Relaxed surfaces of In2GeZnN4 (I-4)

Miller indices refer to the conventional cell with roughly a = 4.7 Å, c = 9.5 Å. A slab's termination, or an adsorbate's site, needn't be the most stable one. Unless it was free, the lattice is the bulk crystal's, which may come from another functional.

A (110) slab with O added as an adsorbate (6 Ge, 12 In, 24 N, 1 O and 6 Zn atoms, net moment 2 μB), relaxed in r2SCAN with the first 30 atoms held:
49
Lattice="6.7228 0 0 0 9.4274 0 0 0 24.4242" pbc="T T F"
N 3.351 8.542 5.887
N 1.433 4.065 6.217
In 2.046 7.096 6.223
Zn 1.588 2.264 6.287
N 5.232 5.557 7.39
In 3.284 4.607 7.499
Ge 3.358 9.389 7.525
N 1.722 0.947 7.594
N 4.744 1.175 7.61
Ge 0.176 4.709 7.565
In 6.501 0.135 7.836
N 1.483 6.03 7.881
N 6.708 3.542 9.067
In 5.037 6.922 9.096
N 3.349 8.276 9.09
Zn 5.031 2.363 9.243
In 1.694 2.306 9.334
N 3.411 3.561 9.408
Zn 1.695 7.173 9.445
N 6.716 8.26 9.518
Ge 3.384 4.684 10.904
N 1.829 5.742 10.906
N 1.532 1.028 11.018
N 5.232 1.124 10.954
In 6.662 4.65 10.957
N 4.852 5.837 10.971
In 3.422 9.364 10.967
Ge 6.7 9.398 11.02
N 3.368 3.547 12.406
N 6.673 8.274 12.516
Zn 1.692 2.428 12.485
In 1.665 7.004 12.603
Zn 5.033 7.103 12.633
In 5.016 2.192 12.816
N 0.005 3.526 12.799
N 3.372 8.243 12.847
N 1.867 1.307 14.052
N 5.292 5.699 14.07
Ge 0.058 4.593 14.326
In 3.485 4.592 14.326
N 1.583 5.663 14.34
Ge 3.203 9.426 14.339
In 0.135 9.416 14.418
N 4.872 0.832 14.503
Zn 1.821 6.988 15.619
N 2.009 8.778 15.717
In 1.786 2.426 15.838
N 0.067 3.671 15.936
O 3.382 3.592 16.08

A (110) slab with O added as an adsorbate (6 Ge, 12 In, 24 N, 1 O and 6 Zn atoms), relaxed in r2SCAN with the first 30 atoms held:
49
Lattice="6.7228 0 0 0 9.4274 0 0 0 24.4242" pbc="T T F"
N 3.351 8.542 5.887
N 1.433 4.065 6.217
In 2.046 7.096 6.223
Zn 1.588 2.264 6.287
N 5.232 5.557 7.39
In 3.284 4.607 7.499
Ge 3.358 9.389 7.525
N 1.722 0.947 7.594
N 4.744 1.175 7.61
Ge 0.176 4.709 7.565
In 6.501 0.135 7.836
N 1.483 6.03 7.881
N 6.708 3.542 9.067
In 5.037 6.922 9.096
N 3.349 8.276 9.09
Zn 5.031 2.363 9.243
In 1.694 2.306 9.334
N 3.411 3.561 9.408
Zn 1.695 7.173 9.445
N 6.716 8.26 9.518
Ge 3.384 4.684 10.904
N 1.829 5.742 10.906
N 1.532 1.028 11.018
N 5.232 1.124 10.954
In 6.662 4.65 10.957
N 4.852 5.837 10.971
In 3.422 9.364 10.967
Ge 6.7 9.398 11.02
N 3.368 3.547 12.406
N 6.673 8.274 12.516
In 1.74 7.122 12.493
Zn 1.749 2.362 12.588
In 5.103 2.387 12.716
N 0.169 3.56 12.826
Zn 5.112 6.883 12.805
N 3.537 8.221 12.862
N 1.89 1.078 14.142
In 6.721 0.106 14.203
N 1.56 6.01 14.248
Ge 3.419 0.003 14.279
In 3.326 4.647 14.384
Ge 0.222 4.67 14.38
N 5.289 5.541 14.421
N 4.898 1.094 14.45
N 1.523 3.94 15.643
Zn 1.893 7.249 15.57
N 2.982 8.68 15.998
In 1.87 1.992 16.103
O 2.754 0.265 16.921

A (110) slab with O added as an adsorbate (6 Ge, 12 In, 24 N, 1 O and 6 Zn atoms), relaxed in r2SCAN with the first 30 atoms held:
49
Lattice="6.7228 0 0 0 9.4274 0 0 0 24.4242" pbc="T T F"
N 3.351 8.542 5.887
N 1.433 4.065 6.217
In 2.046 7.096 6.223
Zn 1.588 2.264 6.287
N 5.232 5.557 7.39
In 3.284 4.607 7.499
Ge 3.358 9.389 7.525
N 1.722 0.947 7.594
N 4.744 1.175 7.61
Ge 0.176 4.709 7.565
In 6.501 0.135 7.836
N 1.483 6.03 7.881
N 6.708 3.542 9.067
In 5.037 6.922 9.096
N 3.349 8.276 9.09
Zn 5.031 2.363 9.243
In 1.694 2.306 9.334
N 3.411 3.561 9.408
Zn 1.695 7.173 9.445
N 6.716 8.26 9.518
Ge 3.384 4.684 10.904
N 1.829 5.742 10.906
N 1.532 1.028 11.018
N 5.232 1.124 10.954
In 6.662 4.65 10.957
N 4.852 5.837 10.971
In 3.422 9.364 10.967
Ge 6.7 9.398 11.02
N 3.368 3.547 12.406
N 6.673 8.274 12.516
Zn 1.698 2.402 12.549
In 1.672 7.016 12.614
Zn 5.079 7.019 12.685
In 5.083 2.287 12.77
N 0.081 3.563 12.819
N 3.414 8.233 12.839
N 1.821 1.176 14.087
In 3.529 4.878 14.145
Ge 3.28 0.063 14.233
N 5.356 5.817 14.321
Ge 0.036 4.605 14.416
N 1.595 5.742 14.412
In 6.666 9.305 14.374
N 4.851 0.967 14.457
Zn 1.284 7 15.78
O 2.673 8.61 15.756
In 1.168 2.073 15.871
N 0.076 3.736 16.031
N 1.215 8.857 16.194

A (110) slab with O added as an adsorbate (6 Ge, 12 In, 24 N, 1 O and 6 Zn atoms), relaxed in r2SCAN with the first 30 atoms held:
49
Lattice="6.7228 0 0 0 9.4274 0 0 0 24.4242" pbc="T T F"
N 3.351 8.542 5.887
N 1.433 4.065 6.217
In 2.046 7.096 6.223
Zn 1.588 2.264 6.287
N 5.232 5.557 7.39
In 3.284 4.607 7.499
Ge 3.358 9.389 7.525
N 1.722 0.947 7.594
N 4.744 1.175 7.61
Ge 0.176 4.709 7.565
In 6.501 0.135 7.836
N 1.483 6.03 7.881
N 6.708 3.542 9.067
In 5.037 6.922 9.096
N 3.349 8.276 9.09
Zn 5.031 2.363 9.243
In 1.694 2.306 9.334
N 3.411 3.561 9.408
Zn 1.695 7.173 9.445
N 6.716 8.26 9.518
Ge 3.384 4.684 10.904
N 1.829 5.742 10.906
N 1.532 1.028 11.018
N 5.232 1.124 10.954
In 6.662 4.65 10.957
N 4.852 5.837 10.971
In 3.422 9.364 10.967
Ge 6.7 9.398 11.02
N 3.368 3.547 12.406
N 6.673 8.274 12.516
Zn 1.709 2.365 12.552
In 1.689 7.06 12.6
Zn 5.072 7.052 12.672
In 5.028 2.22 12.797
N 0.043 3.475 12.813
N 3.424 8.273 12.842
N 1.856 1.215 14.217
Ge 0.053 4.685 14.236
In 3.545 4.838 14.162
N 1.614 5.735 14.212
N 5.349 5.83 14.268
Ge 3.277 9.403 14.328
In 0.067 9.362 14.414
N 4.869 0.896 14.561
N 1.941 8.406 15.546
In 2.017 2.734 15.706
N 0.424 4.095 16.037
Zn 1.29 5.857 16.196
O 2.143 7.551 16.507

A (110) slab with O added as an adsorbate (6 Ge, 12 In, 24 N, 1 O and 6 Zn atoms), relaxed in r2SCAN with the first 30 atoms held:
49
Lattice="6.7228 0 0 0 9.4274 0 0 0 24.4242" pbc="T T F"
N 3.351 8.542 5.887
N 1.433 4.065 6.217
In 2.046 7.096 6.223
Zn 1.588 2.264 6.287
N 5.232 5.557 7.39
In 3.284 4.607 7.499
Ge 3.358 9.389 7.525
N 1.722 0.947 7.594
N 4.744 1.175 7.61
Ge 0.176 4.709 7.565
In 6.501 0.135 7.836
N 1.483 6.03 7.881
N 6.708 3.542 9.067
In 5.037 6.922 9.096
N 3.349 8.276 9.09
Zn 5.031 2.363 9.243
In 1.694 2.306 9.334
N 3.411 3.561 9.408
Zn 1.695 7.173 9.445
N 6.716 8.26 9.518
Ge 3.384 4.684 10.904
N 1.829 5.742 10.906
N 1.532 1.028 11.018
N 5.232 1.124 10.954
In 6.662 4.65 10.957
N 4.852 5.837 10.971
In 3.422 9.364 10.967
Ge 6.7 9.398 11.02
N 3.368 3.547 12.406
N 6.673 8.274 12.516
Zn 1.686 2.421 12.536
In 1.687 7.029 12.594
Zn 5.065 7.033 12.699
In 5.082 2.292 12.767
N 0.074 3.592 12.838
N 3.412 8.257 12.875
N 1.797 1.208 14.058
In 3.582 4.823 14.112
Ge 3.232 0.072 14.329
N 5.359 5.842 14.334
In 6.648 9.406 14.323
N 1.657 5.731 14.377
N 4.816 1.003 14.474
Ge 0.056 4.65 14.453
Zn 2.04 7.033 15.631
In 1.197 2.118 15.882
N 0.105 3.771 16.049
N 2.512 8.775 16.005
O 1.104 9.304 16.242

A (110) slab with O added as an adsorbate (6 Ge, 12 In, 24 N, 1 O and 6 Zn atoms), relaxed in r2SCAN with the first 30 atoms held:
49
Lattice="6.7228 0 0 0 9.4274 0 0 0 24.4242" pbc="T T F"
N 3.351 8.542 5.887
N 1.433 4.065 6.217
In 2.046 7.096 6.223
Zn 1.588 2.264 6.287
N 5.232 5.557 7.39
In 3.284 4.607 7.499
Ge 3.358 9.389 7.525
N 1.722 0.947 7.594
N 4.744 1.175 7.61
Ge 0.176 4.709 7.565
In 6.501 0.135 7.836
N 1.483 6.03 7.881
N 6.708 3.542 9.067
In 5.037 6.922 9.096
N 3.349 8.276 9.09
Zn 5.031 2.363 9.243
In 1.694 2.306 9.334
N 3.411 3.561 9.408
Zn 1.695 7.173 9.445
N 6.716 8.26 9.518
Ge 3.384 4.684 10.904
N 1.829 5.742 10.906
N 1.532 1.028 11.018
N 5.232 1.124 10.954
In 6.662 4.65 10.957
N 4.852 5.837 10.971
In 3.422 9.364 10.967
Ge 6.7 9.398 11.02
N 3.368 3.547 12.406
N 6.673 8.274 12.516
Zn 1.691 2.426 12.497
In 1.667 7.017 12.59
Zn 5.055 7.05 12.696
In 5.018 2.204 12.795
N 0.022 3.521 12.805
N 3.395 8.222 12.836
N 1.913 1.321 14.071
Ge 6.682 4.704 14.226
In 3.514 4.676 14.263
N 5.262 5.808 14.329
Ge 3.212 9.39 14.306
In 0.156 0.059 14.431
N 1.57 5.631 14.368
N 4.848 0.879 14.534
Zn 1.787 7.009 15.591
N 2.028 8.783 15.707
In 2.457 2.456 15.797
N 0.165 3.441 15.838
O 6.052 3.455 16.708

A (110) slab with O added as an adsorbate (6 Ge, 12 In, 24 N, 1 O and 6 Zn atoms, net moment 2 μB), relaxed in r2SCAN with the first 30 atoms held:
49
Lattice="6.7228 0 0 0 9.4274 0 0 0 24.4242" pbc="T T F"
N 3.351 8.542 5.887
N 1.433 4.065 6.217
In 2.046 7.096 6.223
Zn 1.588 2.264 6.287
N 5.232 5.557 7.39
In 3.284 4.607 7.499
Ge 3.358 9.389 7.525
N 1.722 0.947 7.594
N 4.744 1.175 7.61
Ge 0.176 4.709 7.565
In 6.501 0.135 7.836
N 1.483 6.03 7.881
N 6.708 3.542 9.067
In 5.037 6.922 9.096
N 3.349 8.276 9.09
Zn 5.031 2.363 9.243
In 1.694 2.306 9.334
N 3.411 3.561 9.408
Zn 1.695 7.173 9.445
N 6.716 8.26 9.518
Ge 3.384 4.684 10.904
N 1.829 5.742 10.906
N 1.532 1.028 11.018
N 5.232 1.124 10.954
In 6.662 4.65 10.957
N 4.852 5.837 10.971
In 3.422 9.364 10.967
Ge 6.7 9.398 11.02
N 3.368 3.547 12.406
N 6.673 8.274 12.516
Zn 1.692 2.422 12.5
In 1.663 7.017 12.586
Zn 5.062 7.046 12.694
In 5.018 2.201 12.801
N 0.021 3.516 12.796
N 3.398 8.21 12.829
N 1.912 1.31 14.07
In 3.52 4.697 14.25
Ge 6.695 4.693 14.214
N 5.28 5.807 14.327
Ge 3.199 9.371 14.299
In 0.149 0.063 14.448
N 1.573 5.628 14.351
N 4.829 0.873 14.539
Zn 1.772 6.991 15.596
N 2.021 8.765 15.702
In 2.527 2.446 15.763
N 0.12 3.447 15.8
O 6.211 3.631 16.829

A (110) slab with S added as an adsorbate (6 Ge, 12 In, 24 N, 1 S and 6 Zn atoms), relaxed in r2SCAN with the first 30 atoms held:
49
Lattice="6.7228 0 0 0 9.4274 0 0 0 24.4242" pbc="T T F"
N 3.351 8.542 5.887
N 1.433 4.065 6.217
In 2.046 7.096 6.223
Zn 1.588 2.264 6.287
N 5.232 5.557 7.39
In 3.284 4.607 7.499
Ge 3.358 9.389 7.525
N 1.722 0.947 7.594
N 4.744 1.175 7.61
Ge 0.176 4.709 7.565
In 6.501 0.135 7.836
N 1.483 6.03 7.881
N 6.708 3.542 9.067
In 5.037 6.922 9.096
N 3.349 8.276 9.09
Zn 5.031 2.363 9.243
In 1.694 2.306 9.334
N 3.411 3.561 9.408
Zn 1.695 7.173 9.445
N 6.716 8.26 9.518
Ge 3.384 4.684 10.904
N 1.829 5.742 10.906
N 1.532 1.028 11.018
N 5.232 1.124 10.954
In 6.662 4.65 10.957
N 4.852 5.837 10.971
In 3.422 9.364 10.967
Ge 6.7 9.398 11.02
N 3.368 3.547 12.406
N 6.673 8.274 12.516
Zn 1.708 2.414 12.54
In 5.046 2.285 12.671
N 0.048 3.522 12.734
In 1.696 6.968 12.655
Zn 5.037 7.014 12.742
N 3.4 8.298 12.907
N 1.895 1.441 14.209
In 3.504 4.517 14.341
Ge 6.619 4.568 14.276
N 5.23 5.737 14.283
In 0.211 0.059 14.364
Ge 3.106 0.051 14.367
N 4.886 1.01 14.531
N 1.552 5.47 14.457
N 6.394 3.19 15.586
Zn 1.75 6.918 15.594
S 4.961 2.473 15.732
N 1.937 8.709 15.677
In 1.705 2.314 16.357

A (110) slab with S added as an adsorbate (6 Ge, 12 In, 24 N, 1 S and 6 Zn atoms), relaxed in r2SCAN with the first 30 atoms held:
49
Lattice="6.7228 0 0 0 9.4274 0 0 0 24.4242" pbc="T T F"
N 3.351 8.542 5.887
N 1.433 4.065 6.217
In 2.046 7.096 6.223
Zn 1.588 2.264 6.287
N 5.232 5.557 7.39
In 3.284 4.607 7.499
Ge 3.358 9.389 7.525
N 1.722 0.947 7.594
N 4.744 1.175 7.61
Ge 0.176 4.709 7.565
In 6.501 0.135 7.836
N 1.483 6.03 7.881
N 6.708 3.542 9.067
In 5.037 6.922 9.096
N 3.349 8.276 9.09
Zn 5.031 2.363 9.243
In 1.694 2.306 9.334
N 3.411 3.561 9.408
Zn 1.695 7.173 9.445
N 6.716 8.26 9.518
Ge 3.384 4.684 10.904
N 1.829 5.742 10.906
N 1.532 1.028 11.018
N 5.232 1.124 10.954
In 6.662 4.65 10.957
N 4.852 5.837 10.971
In 3.422 9.364 10.967
Ge 6.7 9.398 11.02
N 3.368 3.547 12.406
N 6.673 8.274 12.516
Zn 1.749 2.358 12.638
In 1.677 7.02 12.567
In 5.087 2.365 12.714
Zn 5.109 6.917 12.727
N 3.486 8.136 12.738
N 0.143 3.572 12.845
In 0.049 0.21 14.215
N 1.961 1.081 14.183
Ge 3.416 9.266 14.167
N 5.259 5.697 14.329
N 4.842 1.025 14.43
In 3.444 4.619 14.378
Ge 0.071 4.724 14.365
N 1.602 5.859 14.361
Zn 2.12 7.17 15.597
N 0.408 3.715 15.91
N 3.126 8.65 15.927
In 2.856 1.388 16.227
S 1.873 3.745 16.527

A (110) slab with S added as an adsorbate (6 Ge, 12 In, 24 N, 1 S and 6 Zn atoms), relaxed in r2SCAN with the first 30 atoms held:
49
Lattice="6.7228 0 0 0 9.4274 0 0 0 24.4242" pbc="T T F"
N 3.351 8.542 5.887
N 1.433 4.065 6.217
In 2.046 7.096 6.223
Zn 1.588 2.264 6.287
N 5.232 5.557 7.39
In 3.284 4.607 7.499
Ge 3.358 9.389 7.525
N 1.722 0.947 7.594
N 4.744 1.175 7.61
Ge 0.176 4.709 7.565
In 6.501 0.135 7.836
N 1.483 6.03 7.881
N 6.708 3.542 9.067
In 5.037 6.922 9.096
N 3.349 8.276 9.09
Zn 5.031 2.363 9.243
In 1.694 2.306 9.334
N 3.411 3.561 9.408
Zn 1.695 7.173 9.445
N 6.716 8.26 9.518
Ge 3.384 4.684 10.904
N 1.829 5.742 10.906
N 1.532 1.028 11.018
N 5.232 1.124 10.954
In 6.662 4.65 10.957
N 4.852 5.837 10.971
In 3.422 9.364 10.967
Ge 6.7 9.398 11.02
N 3.368 3.547 12.406
N 6.673 8.274 12.516
In 1.748 7.137 12.482
Zn 1.756 2.34 12.617
In 5.106 2.396 12.704
N 0.177 3.556 12.823
Zn 5.105 6.882 12.814
N 3.542 8.238 12.871
In 0.008 0.142 14.177
N 1.91 1.062 14.221
N 1.547 6.013 14.216
Ge 3.455 0.007 14.308
N 4.917 1.116 14.443
In 3.306 4.611 14.37
Ge 0.209 4.675 14.377
N 5.267 5.527 14.412
Zn 2.116 7.122 15.55
N 1.485 3.946 15.626
N 3.168 8.559 15.973
In 1.798 2.031 16.187
S 2.897 0.175 17.304

A (110) slab with S added as an adsorbate (6 Ge, 12 In, 24 N, 1 S and 6 Zn atoms), relaxed in r2SCAN with the first 30 atoms held:
49
Lattice="6.7228 0 0 0 9.4274 0 0 0 24.4242" pbc="T T F"
N 3.351 8.542 5.887
N 1.433 4.065 6.217
In 2.046 7.096 6.223
Zn 1.588 2.264 6.287
N 5.232 5.557 7.39
In 3.284 4.607 7.499
Ge 3.358 9.389 7.525
N 1.722 0.947 7.594
N 4.744 1.175 7.61
Ge 0.176 4.709 7.565
In 6.501 0.135 7.836
N 1.483 6.03 7.881
N 6.708 3.542 9.067
In 5.037 6.922 9.096
N 3.349 8.276 9.09
Zn 5.031 2.363 9.243
In 1.694 2.306 9.334
N 3.411 3.561 9.408
Zn 1.695 7.173 9.445
N 6.716 8.26 9.518
Ge 3.384 4.684 10.904
N 1.829 5.742 10.906
N 1.532 1.028 11.018
N 5.232 1.124 10.954
In 6.662 4.65 10.957
N 4.852 5.837 10.971
In 3.422 9.364 10.967
Ge 6.7 9.398 11.02
N 3.368 3.547 12.406
N 6.673 8.274 12.516
Zn 1.704 2.351 12.59
Zn 5.088 7.048 12.555
In 1.7 7.057 12.564
In 5.083 2.32 12.761
N 3.478 8.192 12.831
N 0.115 3.603 12.869
N 1.635 0.97 13.961
Ge 3.195 9.36 14.275
N 4.682 1.057 14.445
Ge 0.496 4.57 14.443
In 3.44 4.632 14.423
N 1.749 5.972 14.362
In 6.468 9.324 14.356
N 5.56 5.625 14.599
N 1.729 3.707 15.65
S 5.767 6.978 15.736
Zn 1.455 7.378 15.722
In 1.917 1.652 15.969
N 2.578 8.914 16.036

A (110) slab (6 Ge, 12 In, 24 N and 6 Zn atoms), relaxed in r2SCAN with the first 30 atoms held:
48
Lattice="6.7228 0 0 0 9.4274 0 0 0 24.4242" pbc="T T F"
N 3.351 8.542 5.887
N 1.433 4.065 6.217
In 2.046 7.096 6.223
Zn 1.588 2.264 6.287
N 5.232 5.557 7.39
In 3.284 4.607 7.499
Ge 3.358 9.389 7.525
N 1.722 0.947 7.594
N 4.744 1.175 7.61
Ge 0.176 4.709 7.565
In 6.501 0.135 7.836
N 1.483 6.03 7.881
N 6.708 3.542 9.067
In 5.037 6.922 9.096
N 3.349 8.276 9.09
Zn 5.031 2.363 9.243
In 1.694 2.306 9.334
N 3.411 3.561 9.408
Zn 1.695 7.173 9.445
N 6.716 8.26 9.518
Ge 3.384 4.684 10.904
N 1.829 5.742 10.906
N 1.532 1.028 11.018
N 5.232 1.124 10.954
In 6.662 4.65 10.957
N 4.852 5.837 10.971
In 3.422 9.364 10.967
Ge 6.7 9.398 11.02
N 3.368 3.547 12.406
N 6.673 8.274 12.516
Zn 1.666 2.46 12.48
In 1.668 7.021 12.59
Zn 5.053 7.078 12.682
In 5.048 2.209 12.829
N 0.013 3.562 12.837
N 3.377 8.257 12.858
N 1.881 1.318 14.044
In 3.584 4.851 14.087
N 1.64 5.662 14.329
N 5.341 5.89 14.315
Ge 0.005 4.678 14.401
In 0.079 9.32 14.425
Ge 3.187 9.424 14.361
N 4.855 0.844 14.536
Zn 1.778 6.978 15.635
In 1.314 2.383 15.699
N 1.93 8.778 15.707
N 0.016 3.834 16.041

A (110) slab (6 Ge, 12 In, 24 N and 6 Zn atoms), relaxed in HSE06+D4 with the first 30 atoms held:
48
Lattice="6.7228 0 0 0 9.4274 0 0 0 24.4242" pbc="T T F"
N 3.351 8.542 5.887
N 1.433 4.065 6.217
In 2.046 7.096 6.223
Zn 1.588 2.264 6.287
N 5.232 5.557 7.39
In 3.284 4.607 7.499
Ge 3.358 9.389 7.525
N 1.722 0.947 7.594
N 4.744 1.175 7.61
Ge 0.176 4.709 7.565
In 6.501 0.135 7.836
N 1.483 6.03 7.881
N 6.708 3.542 9.067
In 5.037 6.922 9.096
N 3.349 8.276 9.09
Zn 5.031 2.363 9.243
In 1.694 2.306 9.334
N 3.411 3.561 9.408
Zn 1.695 7.173 9.445
N 6.716 8.26 9.518
Ge 3.384 4.684 10.904
N 1.829 5.742 10.906
N 1.532 1.028 11.018
N 5.232 1.124 10.954
In 6.662 4.65 10.957
N 4.852 5.837 10.971
In 3.422 9.364 10.967
Ge 6.7 9.398 11.02
N 3.368 3.547 12.406
N 6.673 8.274 12.516
Zn 1.66 2.464 12.462
In 1.659 7.03 12.563
Zn 5.046 7.092 12.659
In 5.039 2.212 12.805
N 6.719 3.563 12.814
N 3.357 8.26 12.829
N 1.869 1.315 14.023
In 3.574 4.876 14.033
N 1.635 5.663 14.276
N 5.324 5.885 14.281
Ge 3.175 9.423 14.323
Ge 6.716 4.692 14.355
In 0.072 9.321 14.392
N 4.848 0.828 14.478
In 1.296 2.409 15.62
Zn 1.76 6.958 15.609
N 1.911 8.764 15.641
N 0.036 3.856 15.995

A (110) slab with S added as an adsorbate (6 Ge, 12 In, 24 N, 1 S and 6 Zn atoms), relaxed in HSE06+D4 with the first 30 atoms held:
49
Lattice="6.7228 0 0 0 9.4274 0 0 0 24.4242" pbc="T T F"
N 3.351 8.542 5.887
N 1.433 4.065 6.217
In 2.046 7.096 6.223
Zn 1.588 2.264 6.287
N 5.232 5.557 7.39
In 3.284 4.607 7.499
Ge 3.358 9.389 7.525
N 1.722 0.947 7.594
N 4.744 1.175 7.61
Ge 0.176 4.709 7.565
In 6.501 0.135 7.836
N 1.483 6.03 7.881
N 6.708 3.542 9.067
In 5.037 6.922 9.096
N 3.349 8.276 9.09
Zn 5.031 2.363 9.243
In 1.694 2.306 9.334
N 3.411 3.561 9.408
Zn 1.695 7.173 9.445
N 6.716 8.26 9.518
Ge 3.384 4.684 10.904
N 1.829 5.742 10.906
N 1.532 1.028 11.018
N 5.232 1.124 10.954
In 6.662 4.65 10.957
N 4.852 5.837 10.971
In 3.422 9.364 10.967
Ge 6.7 9.398 11.02
N 3.368 3.547 12.406
N 6.673 8.274 12.516
Zn 1.701 2.422 12.524
In 5.04 2.296 12.641
In 1.686 6.971 12.637
N 0.034 3.518 12.7
Zn 5.035 7.014 12.734
N 3.385 8.297 12.878
N 1.887 1.445 14.187
Ge 6.614 4.545 14.245
In 0.209 0.083 14.322
Ge 3.087 0.056 14.323
In 3.504 4.526 14.299
N 5.23 5.714 14.256
N 1.548 5.452 14.42
N 4.874 1.026 14.485
N 6.365 3.16 15.523
S 4.924 2.456 15.645
Zn 1.724 6.899 15.569
N 1.914 8.694 15.598
In 1.665 2.29 16.359
